Relaxed structures: Pm-3m CoGa(110) on Pm-3m NbIr3(110)

2 cells of CoGa(110) on 1 of NbIr3(110), with [1-10] along [001]; the film is strained by −3.1% and −3.1% in the plane and +2.4% along its normal. The learned potential PET-MAD placed the film on the substrate, for up to three pairs of terminations. DFT then relaxed up to 6 Å on each side of the interface, with the rest of the substrate held and the rest of the film rigid, and the same atoms of each slab alone.

The interface (12 Co, 12 Ga, 15 Ir and 5 Nb atoms), relaxed in r2SCAN+rVV10:
44
Lattice="3.8878 0 0 0 5.4981 0 0 0 38.4" pbc="T T F"
Nb 0.002 2.751 6.875
Ir 0.001 5.492 6.888
Ir 1.944 1.382 8.037
Ir 1.944 4.11 8.036
Nb 0 0 9.489
Ir 3.886 2.746 9.469
Ir 1.944 1.375 10.861
Ir 1.945 4.119 10.864
Ir 0 0 12.239
Nb 0 2.749 12.239
Ir 1.944 1.375 13.614
Ir 1.944 4.124 13.614
Nb 0 0.001 15.024
Ir 0 2.749 14.99
Ir 1.944 1.388 16.346
Ir 1.944 4.111 16.346
Ir 0 0 17.665
Nb 0 2.75 17.801
Ir 1.944 1.335 19.051
Ir 1.944 4.164 19.052
Ga 0 1.372 20.837
Ga 0 4.128 20.84
Co 1.944 0.001 21.232
Co 1.944 2.75 21.185
Co 0 0.001 23.12
Co 0 2.75 23.103
Ga 1.944 1.38 23.171
Ga 1.944 4.12 23.171
Co 1.944 0.001 25.205
Ga 0 1.375 25.16
Co 1.944 2.75 25.204
Ga 0 4.124 25.16
Co 0 0 27.217
Ga 1.944 1.375 27.247
Co 0 2.75 27.217
Ga 1.944 4.124 27.247
Co 1.941 0 29.24
Co 1.941 2.749 29.24
Ga 3.885 1.376 29.277
Ga 3.885 4.125 29.277
Co 3.881 0.002 31.196
Co 3.881 2.751 31.196
Ga 1.939 1.377 31.553
Ga 1.939 4.126 31.553

The slab of Pm-3m NbIr3(110) alone (15 Ir and 5 Nb atoms), relaxed in r2SCAN+rVV10:
20
Lattice="3.8878 0 0 0 5.4981 0 0 0 25.6" pbc="T T F"
Nb 0.002 2.751 6.748
Ir 0.001 5.492 6.761
Ir 1.944 1.382 7.91
Ir 1.944 4.11 7.909
Ir 3.886 2.746 9.342
Nb 0 0 9.363
Ir 1.944 1.375 10.734
Ir 1.945 4.119 10.737
Ir 0 0 12.112
Nb 0 2.749 12.112
Ir 1.944 1.375 13.487
Ir 1.944 4.124 13.487
Ir 0 2.749 14.845
Nb 0 0.001 14.877
Ir 1.944 1.368 16.2
Ir 1.944 4.131 16.2
Ir 0 0.001 17.586
Nb 3.887 2.75 17.668
Ir 1.943 1.401 18.853
Ir 1.943 4.098 18.853

The strained slab of Pm-3m CoGa(110) alone (12 Co and 12 Ga atoms), relaxed in r2SCAN+rVV10:
24
Lattice="3.8878 0 0 0 5.4981 0 0 0 24" pbc="T T F"
Ga 3.885 1.377 6.636
Ga 3.885 4.126 6.637
Co 1.941 0.002 7.002
Co 1.941 2.751 7.002
Ga 1.943 1.377 8.924
Ga 1.943 4.126 8.923
Co 3.886 0.002 8.954
Co 3.886 2.751 8.954
Co 1.944 0.002 10.986
Ga 0 1.377 10.958
Co 1.944 2.751 10.986
Ga 0 4.125 10.957
Co 0.001 0.002 13.002
Ga 1.945 1.377 13.032
Co 0.001 2.751 13.002
Ga 1.945 4.126 13.032
Co 1.942 0.001 15.026
Co 1.942 2.75 15.026
Ga 3.886 1.377 15.062
Ga 3.886 4.126 15.062
Co 3.883 0.003 16.981
Co 3.883 2.752 16.981
Ga 1.94 1.379 17.338
Ga 1.94 4.128 17.338

The interface (12 Co, 12 Ga, 15 Ir and 5 Nb atoms), relaxed in r2SCAN+rVV10:
44
Lattice="3.8878 0 0 0 5.4981 0 0 0 38.4" pbc="T T F"
Ir 1.946 1.362 6.805
Ir 1.948 4.139 6.804
Nb 0.002 0.004 7.96
Ir 0.003 2.75 8.083
Ir 1.945 1.368 9.436
Ir 1.943 4.126 9.437
Ir 0 0.001 10.805
Nb 0.001 2.751 10.771
Ir 1.944 1.375 12.167
Ir 1.944 4.124 12.167
Nb 0 0 13.542
Ir 0 2.749 13.542
Ir 1.944 1.371 14.921
Ir 1.944 4.128 14.921
Ir 0 0 16.271
Nb 0 2.749 16.303
Ir 1.944 1.372 17.682
Ir 1.944 4.126 17.682
Nb 0 0 18.993
Ir 0 2.749 19.038
Ga 1.944 2.748 20.698
Ga 1.944 5.497 21.162
Co 0 1.389 21.258
Co 0 4.107 21.259
Co 1.945 1.385 23.248
Ga 0.001 2.748 23.235
Co 1.945 4.111 23.248
Ga 0.001 5.497 23.243
Co 0.001 1.374 25.298
Ga 1.945 2.748 25.274
Co 0.001 4.122 25.298
Ga 1.945 5.497 25.263
Co 1.945 1.373 27.314
Ga 0.001 2.748 27.343
Co 1.945 4.122 27.314
Ga 0.001 5.497 27.343
Co 3.886 1.373 29.337
Co 3.886 4.122 29.337
Ga 1.942 2.748 29.373
Ga 1.942 5.497 29.373
Co 1.939 1.375 31.292
Co 1.939 4.124 31.292
Ga 3.884 0.001 31.65
Ga 3.884 2.75 31.65

The slab of Pm-3m NbIr3(110) alone (15 Ir and 5 Nb atoms), relaxed in r2SCAN+rVV10:
20
Lattice="3.8878 0 0 0 5.4981 0 0 0 25.6" pbc="T T F"
Ir 1.946 1.362 6.75
Ir 1.948 4.139 6.749
Nb 0.002 0.004 7.905
Ir 0.003 2.75 8.028
Ir 1.945 1.368 9.38
Ir 1.943 4.126 9.382
Nb 0.001 2.751 10.716
Ir 0 0.001 10.75
Ir 1.944 1.375 12.112
Ir 1.944 4.124 12.112
Nb 0 0 13.487
Ir 0 2.749 13.487
Ir 1.944 1.371 14.875
Ir 1.944 4.127 14.875
Nb 0 2.749 16.221
Ir 0 5.498 16.266
Ir 1.944 1.365 17.72
Ir 1.944 4.133 17.719
Nb 0 0 18.834
Ir 0 2.749 18.848
